Relaxed surfaces of Gd3Y13O24 (P1)

Miller indices refer to the conventional cell with roughly a = 9.2 Å, b = 9.2 Å, c = 9.2 Å, alpha = 109.5°, beta = 109.4°, gamma = 109.4°. A slab's termination, or an adsorbate's site, needn't be the most stable one. Unless it was free, the lattice is the bulk crystal's, which may come from another functional.

A (-311) slab (12 Gd, 96 O and 52 Y atoms, net moment 28 μB), relaxed in r2SCAN with the first 74 atoms held:
160
Lattice="15.0654 0 0 7.5321 13.0479 0 0 0 26.7302" pbc="T T F"
O 9.74 0.662 11.024
O 2.36 1.187 11.027
O 13.099 7.537 11.011
O 3.834 3.947 11.189
O 9.943 7.457 11.181
O 18.942 11.007 11.151
O 13.175 0.99 11.296
O 15.39 3.983 11.291
O 11.695 4.4 11.297
Y 7.769 1.763 11.636
Y 15.298 1.756 11.621
Y 11.294 2.194 11.628
Y 13.667 5.429 11.632
Gd 15.064 8.699 11.632
Y 9.899 11.976 11.627
Y 9.653 5.296 11.836
Y 17.183 5.307 11.833
Y 13.414 11.84 11.833
Y 20.964 11.816 11.818
Y 4.253 1.898 12.026
Y 5.636 5.164 12.041
Y 8.007 8.418 12.036
Gd 11.531 8.848 12.03
Y 19.084 8.844 12.03
Gd 16.948 11.692 12.021
O 7.61 6.198 12.373
O 3.923 6.621 12.367
O 6.128 9.602 12.372
O 9.335 3.136 12.5
O 15.461 6.635 12.508
O 7.923 12.641 12.47
O 6.208 3.043 12.625
O 16.978 9.404 12.641
O 9.546 9.988 12.637
O 13.501 9.816 12.902
O 11.615 12.777 12.886
O 15.123 12.934 12.895
O 11.7 2.07 13.838
O 15.202 2.197 13.828
O 13.337 5.165 13.844
O 17.272 5.011 14.093
O 9.893 5.537 14.096
O 20.632 11.887 14.081
O 3.877 2.308 14.22
O 11.366 8.296 14.258
O 17.475 11.806 14.25
O 5.642 5.339 14.365
O 7.857 8.332 14.36
O 19.227 8.749 14.366
Gd -0.001 0 14.701
Y 9.9 3.277 14.696
Y 7.765 6.105 14.69
Y 15.301 6.112 14.705
Y 18.827 6.543 14.697
Y 6.135 9.778 14.701
Y 5.899 3.117 14.887
Y 13.415 3.142 14.902
Y 17.185 9.645 14.905
Y 9.651 9.656 14.902
Y 4.019 0.145 15.099
Gd 11.531 0.149 15.099
Gd 1.884 2.993 15.09
Y 11.785 6.247 15.095
Y 13.169 9.513 15.11
Y 15.539 12.768 15.106
O 6.128 0.903 15.441
O 15.143 10.547 15.442
O 11.455 10.97 15.436
O 7.923 3.942 15.539
O 16.867 7.485 15.569
O 7.928 10.984 15.577
O 1.913 0.706 15.71
O 9.547 1.289 15.706
O 13.74 7.392 15.694
O 7.678 6.437 7.788
O 4.053 6.476 7.803
O 5.908 9.588 7.815
O 5.65 3.126 8.089
O 9.733 9.476 8.09
O 17.331 9.842 8.126
O 4.149 0.007 8.246
O 11.466 6.603 8.25
O 15.351 12.708 8.233
O 2.333 3.087 8.26
O 13.216 9.712 8.251
O 18.914 12.714 8.294
Y 6.1 1.069 8.607
Y 5.882 7.498 8.575
Y 15.308 10.493 8.592
Y 11.317 10.87 8.6
Gd 7.435 4.413 8.654
Y 17.536 7.683 8.694
Y 7.759 10.355 8.691
Y 9.626 0.819 8.844
Y 2.245 0.998 8.847
Gd 3.996 4.494 8.841
Gd 9.417 7.354 8.836
Y 13.322 7.56 8.831
Y 19.313 10.6 8.859
Y 13.108 0.763 9.086
Y 15.612 4.044 9.085
Y 11.534 4.573 9.082
O 15.088 1.815 9.243
O 11.447 2.335 9.227
O 13.718 5.227 9.236
O 7.986 2.262 9.449
O 15.403 8.246 9.41
O 9.321 11.905 9.446
O 9.449 5.003 9.615
O 17.027 5.654 9.617
O 21.318 11.785 9.608
O 5.953 5.463 9.85
O 19.178 8.442 9.851
O 7.596 8.56 9.856
O 5.807 0.808 10.781
O 11.7 10.775 10.773
O 15.197 10.894 10.761
O 11.623 4.077 15.948
O 13.498 1.121 15.967
O 15.118 4.231 15.959
O 4.165 6.431 16.884
O 7.674 6.536 16.878
O 5.824 9.5 16.878
O 5.525 3.16 17.106
O 9.794 9.335 17.114
O 17.41 9.946 17.112
O 2.42 3.047 17.311
O 11.459 6.697 17.276
O 18.831 12.667 17.314
O 4.211 0.088 17.507
O 13.118 9.718 17.499
O 15.391 12.618 17.49
Y 15.314 10.379 17.646
Y 11.216 10.916 17.649
Y 6.191 1.134 17.651
Y 1.986 0.902 17.893
Y 9.674 1.091 17.889
Gd 7.541 4.351 17.886
Y 13.536 7.382 17.877
Y 17.425 7.628 17.864
Y 7.761 10.469 17.869
Y 19.409 10.536 18.038
Y 13.206 0.825 18.138
Y 15.509 4.097 18.13
Y 11.544 4.46 18.122
Gd 4.003 4.617 18.075
Gd 9.318 7.298 18.079
Y 5.882 7.498 18.155
O 15.401 8.342 18.441
O 9.402 11.858 18.45
O 15.144 1.896 18.494
O 7.91 2.205 18.484
O 11.49 2.242 18.48
O 13.617 5.242 18.498
O 9.543 5.106 18.643
O 17.061 5.541 18.605
O 21.178 11.796 18.605
O 5.879 5.408 18.939
O 7.689 8.54 18.928
O 19.139 8.553 18.913

A (1-31) slab (12 Gd, 96 O and 52 Y atoms, net moment 28 μB), relaxed in r2SCAN with the first 74 atoms held:
160
Lattice="15.0463 0 0 -7.5024 13.0418 0 0 0 26.7314" pbc="T T F"
O 6.115 0.962 11.023
O 13.461 1.549 11.014
O 9.334 7.648 11.026
O 0.085 4.176 11.145
O 6.209 7.741 11.157
O 0.102 11.279 11.158
O 1.908 1.189 11.275
O 7.934 10.795 11.306
O -3.433 11.23 11.291
Gd 0 -0.001 11.631
Y 4.003 0.408 11.632
Y 11.518 0.419 11.621
Gd 6.12 3.256 11.636
Y 11.28 6.507 11.636
Y -5.136 9.763 11.629
Y 2.125 3.388 11.83
Y 9.657 3.395 11.827
Y -1.63 9.934 11.83
Y 5.891 9.901 11.832
Y 8.015 0.269 12.022
Y -1.889 3.532 12.033
Gd 0.248 6.368 12.025
Y 7.774 6.382 12.04
Y 4.254 6.8 12.03
Y 1.9 10.067 12.025
O 0.175 8.627 12.348
O 2.385 5.588 12.375
O 3.859 9.008 12.369
O 4.14 2.57 12.518
O -3.34 8.552 12.493
O 5.562 12.069 12.488
O 5.806 5.274 12.65
O -1.891 5.781 12.647
O 2.458 12.186 12.635
O 11.362 2.306 12.892
O 7.873 2.432 12.864
O 9.735 5.425 12.892
O -5.462 10.057 13.839
O -3.588 13.032 13.846
O 0.415 0.159 13.863
O 1.801 3.303 14.101
O 6.126 9.658 14.098
O -1.575 10.246 14.089
O -1.324 3.395 14.231
O 7.615 6.934 14.233
O 0.095 12.872 14.22
O 0.4 6.449 14.381
O 4.08 6.884 14.366
O 1.918 9.886 14.35
Y 3.747 2.162 14.71
Y 2.377 5.417 14.704
Gd 0.01 8.695 14.706
Y -3.518 9.115 14.696
Y 4.013 9.105 14.707
Gd 6.13 11.952 14.71
Y -1.642 5.556 14.907
Y 5.883 5.588 14.905
Y -5.379 12.091 14.902
Y 2.135 12.084 14.905
Y 0.241 2.037 15.114
Gd 7.761 2.022 15.099
Y 11.766 2.455 15.105
Y 9.413 5.721 15.099
Y 8.026 8.966 15.097
Y -1.878 12.228 15.107
O 9.898 1.243 15.449
O 7.688 4.282 15.422
O 11.372 4.662 15.444
O 4.173 4.206 15.568
O -1.972 7.724 15.562
O 4.15 11.266 15.592
O 13.319 0.929 15.724
O 5.622 1.435 15.721
O 9.971 7.841 15.71
O 2.154 5.64 7.8
O 0.337 8.799 7.792
O 3.947 8.811 7.811
O -1.488 5.35 8.097
O 5.945 5.785 8.095
O 1.914 12.046 8.118
O 7.913 2.129 8.234
O 11.564 2.5 8.238
O 9.493 5.514 8.2
O 0.098 2.508 8.269
O 7.676 8.555 8.281
O -1.376 12.109 8.273
Y 9.858 1.075 8.599
Gd 7.562 4.366 8.56
Y 11.548 4.716 8.606
Gd -1.286 7.551 8.635
Y 2.142 7.743 8.555
Y 3.992 4.88 8.689
Y 3.674 10.791 8.693
Y 6.011 1.157 8.841
Y 13.381 1.366 8.836
Y 0.494 4.615 8.845
Y 9.562 7.64 8.847
Y 5.641 7.868 8.864
Y 0.266 10.725 8.863
Gd 7.765 10.637 9.044
Y 1.826 1.422 9.069
Y -3.183 11.17 9.077
O 3.795 0.349 9.224
O -5.068 9.95 9.225
O -7.347 12.912 9.218
O 5.545 3.308 9.422
O 4.254 12.92 9.435
O -3.413 6.949 9.46
O 2.487 3.449 9.616
O -1.759 9.591 9.62
O 5.664 10.188 9.623
O 0.366 6.773 9.808
O 3.842 6.683 9.852
O 2.196 9.753 9.851
O 9.574 1.366 10.771
O 11.441 4.333 10.781
O 7.952 4.5 10.77
O 2.198 1.073 15.963
O -3.675 11.006 15.959
O 7.888 11.132 15.957
O 2.078 5.731 16.882
O 3.895 8.7 16.887
O 0.423 8.815 16.913
O -1.416 5.26 17.122
O 6.007 5.909 17.115
O 1.77 12.037 17.122
O 0.022 2.568 17.291
O 7.665 8.493 17.287
O -1.3 12.153 17.288
O 7.966 2.059 17.528
O 11.603 2.601 17.516
O 9.374 5.521 17.477
Y 9.954 1.016 17.658
Gd 7.453 4.319 17.687
Y 11.541 4.839 17.657
Y 13.424 1.113 17.901
Y 5.741 1.255 17.897
Y 3.995 4.767 17.868
Gd -1.395 7.609 17.913
Y 9.759 7.828 17.887
Y 3.766 10.852 17.881
Y 0.594 4.688 18.035
Y 5.534 7.934 18.04
Y 1.912 1.365 18.134
Y 0.265 10.616 18.066
Y -3.285 11.119 18.136
Y 2.135 7.744 18.18
Gd 7.769 10.764 18.167
O 5.606 3.349 18.45
O 4.182 12.969 18.443
O 3.841 0.264 18.5
O -3.439 6.862 18.498
O -5.17 9.957 18.505
O -7.315 13.018 18.512
O 2.352 3.436 18.617
O 5.73 10.076 18.638
O -1.702 9.734 18.669
O 0.343 6.656 18.941
O 3.959 6.709 18.925
O 2.114 9.844 18.937

A (11-3) slab (12 Gd, 96 O and 52 Y atoms, net moment 28 μB), relaxed in r2SCAN with the first 74 atoms held:
160
Lattice="15.0457 0 0 -7.5033 13.0419 0 0 0 26.7325" pbc="T T F"
O 11.364 0.235 11.026
O 7.216 6.364 11.017
O -0.465 6.884 11.028
O 5.547 3.682 11.128
O 14.469 0.118 11.173
O -1.943 9.638 11.159
O 3.768 6.695 11.292
O 1.58 9.686 11.319
O 5.258 10.092 11.316
Y 9.422 1.362 11.629
Y -0.475 4.622 11.624
Y 1.653 7.451 11.631
Y 9.178 7.472 11.62
Y 5.655 7.882 11.635
Y 3.294 11.154 11.636
Y 3.527 4.49 11.829
Y 11.059 4.482 11.811
Y -0.225 11.001 11.834
Y 7.297 10.994 11.841
Gd 1.402 1.081 12.034
Gd 5.407 1.492 12.023
Y 12.922 1.509 12.039
Gd 7.533 4.345 12.021
Y -2.359 7.6 12.016
Y -3.741 10.849 12.032
O 3.291 2.297 12.392
O -5.712 11.879 12.38
O -2.028 12.289 12.377
O 1.493 5.287 12.501
O 7.614 8.831 12.505
O 1.499 12.365 12.493
O -4.31 8.739 12.634
O 7.541 2.063 12.652
O -0.175 2.639 12.653
O 10.971 2.458 12.893
O -2.196 5.423 12.857
O 9.359 5.586 12.871
O 5.259 7.732 13.843
O 1.762 7.864 13.839
O 3.619 10.867 13.84
O 3.851 4.58 14.1
O -0.297 10.709 14.092
O 7.068 11.229 14.103
O 13.093 0.942 14.233
O 6.956 4.463 14.248
O -1.966 8.027 14.203
O 1.57 0.989 14.394
O 5.249 1.395 14.391
O -3.745 11.04 14.367
Y 3.285 2.457 14.711
Y 1.909 5.707 14.704
Y 7.058 8.967 14.699
Y -5.86 11.796 14.706
Y 1.665 11.817 14.695
Y -1.859 12.227 14.71
Y -0.234 2.305 14.909
Y 7.287 2.297 14.915
Y -3.986 8.836 14.903
Y 3.546 8.827 14.885
Y 11.295 2.153 15.106
Gd 8.934 5.426 15.109
Gd -2.106 5.837 15.098
Y 5.409 5.854 15.113
Gd 0.02 8.69 15.096
Y 5.174 11.945 15.09
O 9.324 3.182 15.455
O -2.037 3.592 15.452
O 10.824 6.642 15.466
O 7.604 0.135 15.579
O 1.489 3.668 15.568
O 9.025 9.632 15.576
O 10.726 0.043 15.709
O 0.028 6.408 15.727
O 7.358 6.984 15.727
O 3.503 2.241 7.787
O -5.769 12.087 7.787
O -2.146 12.141 7.799
O -0.309 2.132 8.069
O 7.143 2.486 8.105
O -3.758 8.867 8.123
O 11.24 2.381 8.239
O 9.128 5.367 8.248
O -2.267 5.705 8.242
O 5.497 12.332 8.232
O 5.563 5.362 8.273
O -0.502 8.787 8.283
Y 3.53 0.138 8.537
Y 9.158 3.147 8.595
Y -1.897 3.518 8.596
Y 10.842 6.791 8.597
Y 6.936 0.329 8.677
Y 1.66 3.011 8.672
Y -5.513 10.122 8.699
Gd 0.005 0.01 8.825
Y 11.147 0.24 8.849
Y 5.163 3.25 8.838
Y 7.315 6.519 8.84
Y -0.367 6.695 8.85
Y -2.115 10.203 8.865
Y 3.838 6.449 9.082
Gd 1.34 9.751 9.057
Gd 5.432 10.266 9.051
O 1.851 7.492 9.232
O 5.498 8 9.24
O 3.244 10.98 9.26
O 9.057 0.903 9.44
O 0.093 4.551 9.445
O 8.95 7.994 9.43
O 3.163 4.429 9.613
O 7.533 10.708 9.625
O -0.101 11.349 9.625
O 5.287 1.093 9.812
O 1.823 1.206 9.822
O -4.034 11.173 9.851
O 12.77 3.393 10.77
O 9.28 3.52 10.766
O 11.131 6.514 10.765
O 5.331 9.763 15.941
O 3.46 6.807 15.957
O 1.849 9.929 15.959
O 3.587 2.152 16.883
O -2.261 12.115 16.883
O -5.745 12.206 16.891
O -0.364 1.987 17.121
O 7.069 2.594 17.124
O -3.622 8.883 17.12
O 5.639 5.303 17.286
O -0.564 8.747 17.312
O 5.522 12.4 17.267
O 11.351 2.366 17.513
O 9.097 5.268 17.537
O -2.32 5.781 17.535
Y 9.158 3.022 17.665
Y -1.794 3.558 17.667
Y 10.756 6.854 17.671
Y 10.949 0.051 17.889
Y 7.041 0.269 17.874
Y 1.659 3.118 17.871
Y -0.096 6.596 17.907
Y 7.273 6.772 17.905
Y -5.612 10.054 17.874
Y 5.069 3.181 18.042
Y -2.116 10.317 18.049
Y 3.742 6.5 18.132
Gd -7.388 12.987 18.082
Y 3.537 0.135 18.163
Gd 1.448 9.805 18.172
Gd 5.434 10.14 18.156
O 9.023 7.942 18.447
O 9.069 0.981 18.45
O 0.019 4.504 18.461
O 1.805 7.568 18.509
O 5.459 7.89 18.522
O 3.355 10.98 18.547
O 3.307 4.435 18.622
O 7.467 10.799 18.647
O -0.164 11.225 18.643
O 1.734 1.188 18.931
O 5.338 1.199 18.918
O -3.96 11.078 18.924

A (111) slab (12 Gd, 96 O and 52 Y atoms, net moment 28 μB), relaxed in r2SCAN with the first 74 atoms held:
160
Lattice="15.0457 0 0 7.5032 13.0413 0 0 0 26.7404" pbc="T T F"
O 6.946 2.211 11.015
O 11.271 8.601 11.028
O 18.636 9.156 11.04
O 20.275 11.794 11.149
O 3.841 2.311 11.175
O 12.762 5.851 11.158
O 5.538 5.413 11.316
O 9.265 5.81 11.283
O 7.038 8.787 11.294
Gd 8.925 1.079 11.636
Gd 7.524 4.35 11.644
Y 5.144 7.618 11.641
Y 9.156 8.03 11.628
Y 11.275 10.867 11.625
Y 16.681 8.033 11.651
Y 3.517 4.483 11.845
Y 11.049 4.503 11.843
Y 7.267 10.999 11.825
Y 14.792 11.002 11.834
Y 5.399 0.932 12.038
Gd 12.93 0.953 12.027
Y 1.899 1.368 12.036
Y 14.561 4.632 12.037
Y 13.158 7.883 12.034
Y 18.311 11.138 12.044
O 15.064 0.169 12.357
O 12.84 3.203 12.383
O 16.529 3.584 12.373
O 9.349 3.136 12.532
O 18.239 6.655 12.51
O 9.304 10.195 12.48
O 15.117 6.747 12.639
O 10.952 12.852 12.649
O 10.814 0.337 12.664
O 16.515 9.927 12.901
O 12.989 10.062 12.867
O 14.851 13.019 12.9
O 9.083 7.58 13.839
O 5.56 7.748 13.848
O 7.206 4.625 13.882
O 3.758 4.256 14.103
O 11.123 4.811 14.115
O 6.937 10.907 14.09
O 5.249 1.506 14.233
O 12.762 7.449 14.223
O 18.877 11.008 14.249
O 13.07 1.068 14.391
O 1.752 1.465 14.358
O 14.571 4.442 14.368
Gd 0.01 0.005 14.719
Y 12.677 3.273 14.715
Y 9.168 3.688 14.726
Y 16.689 3.685 14.703
Y 3.762 6.522 14.7
Gd 8.915 9.775 14.711
Y 11.05 0.138 14.92
Y 3.536 0.158 14.918
Y 7.279 6.657 14.909
Y 14.8 6.654 14.9
Y 7.048 0.287 15.112
Y 5.645 3.538 15.108
Y 10.798 6.793 15.118
Gd 12.92 9.649 15.102
Y 20.435 9.629 15.113
Y 16.935 10.064 15.111
O 15.054 8.865 15.432
O 16.519 12.28 15.448
O 12.83 11.9 15.458
O 10.726 2.31 15.584
O 16.837 5.85 15.555
O 9.339 11.833 15.606
O 7.604 2.402 15.714
O 18.484 8.507 15.724
O 10.804 9.033 15.739
O 14.834 0.204 7.813
O 12.977 3.344 7.806
O 16.619 3.341 7.803
O 3.599 0.348 8.122
O 14.545 6.62 8.099
O 18.701 13.003 8.106
O 7.094 0.063 8.244
O 13.024 9.803 8.227
O 16.748 10.135 8.22
O 5.3 3.137 8.276
O 11.29 6.69 8.292
O 20.294 10.124 8.272
Y 14.803 2.299 8.561
Gd 14.994 8.717 8.581
Y 12.681 11.984 8.607
Y 16.69 12.34 8.596
Y 11.394 2.12 8.675
Gd 16.344 5.362 8.66
Y 9.136 12.492 8.703
Y 7.176 2.208 8.836
Y 11.15 8.788 8.849
Y 3.275 2.432 8.874
Y 12.918 5.283 8.867
Y 18.538 8.987 8.859
Y 20.673 12.233 8.851
Gd 5.384 5.221 9.048
Y 9.489 5.736 9.08
Y 6.967 9.031 9.082
O 7.594 4.536 9.209
O 5.294 7.491 9.25
O 8.944 7.964 9.228
O 9.269 1.543 9.421
O 16.911 7.513 9.462
O 10.692 10.937 9.454
O 10.909 4.139 9.628
O 3.298 4.744 9.633
O 7.631 11.054 9.618
O 13.035 1.352 9.823
O 14.852 4.319 9.849
O 1.476 1.254 9.859
O 14.717 8.979 10.792
O 16.593 11.925 10.771
O 13.076 12.087 10.779
O 8.997 5.585 15.971
O 5.481 5.718 15.96
O 7.336 8.67 15.969
O 14.763 0.3 16.928
O 16.589 3.254 16.884
O 13.094 3.362 16.891
O 3.665 0.479 17.135
O 14.432 6.606 17.117
O 18.783 12.891 17.128
O 5.304 3.067 17.288
O 11.372 6.726 17.311
O 20.228 10.183 17.288
O 6.996 0.069 17.513
O 13.105 9.721 17.527
O 16.802 10.223 17.503
Gd 15.104 8.649 17.695
Y 12.587 11.936 17.67
Y 16.691 12.459 17.658
Y 11.296 2.171 17.88
Y 7.396 2.394 17.894
Gd 16.453 5.42 17.901
Y 18.602 8.722 17.899
Y 10.908 8.878 17.914
Y 9.15 12.378 17.903
Y 12.925 5.163 18.046
Y 3.179 2.492 18.053
Y 9.392 5.685 18.142
Y 7.075 8.978 18.143
Y 20.778 12.3 18.064
Y 14.807 2.305 18.187
Gd 5.404 5.335 18.173
O 9.271 1.454 18.454
O 7.508 4.523 18.51
O 5.362 7.59 18.528
O 16.866 7.561 18.491
O 9.007 7.882 18.502
O 10.779 10.976 18.468
O 10.964 4.263 18.622
O 7.5 11.048 18.643
O 3.388 4.622 18.681
O 13.001 1.243 18.936
O 1.595 1.284 18.944
O 14.763 4.403 18.945
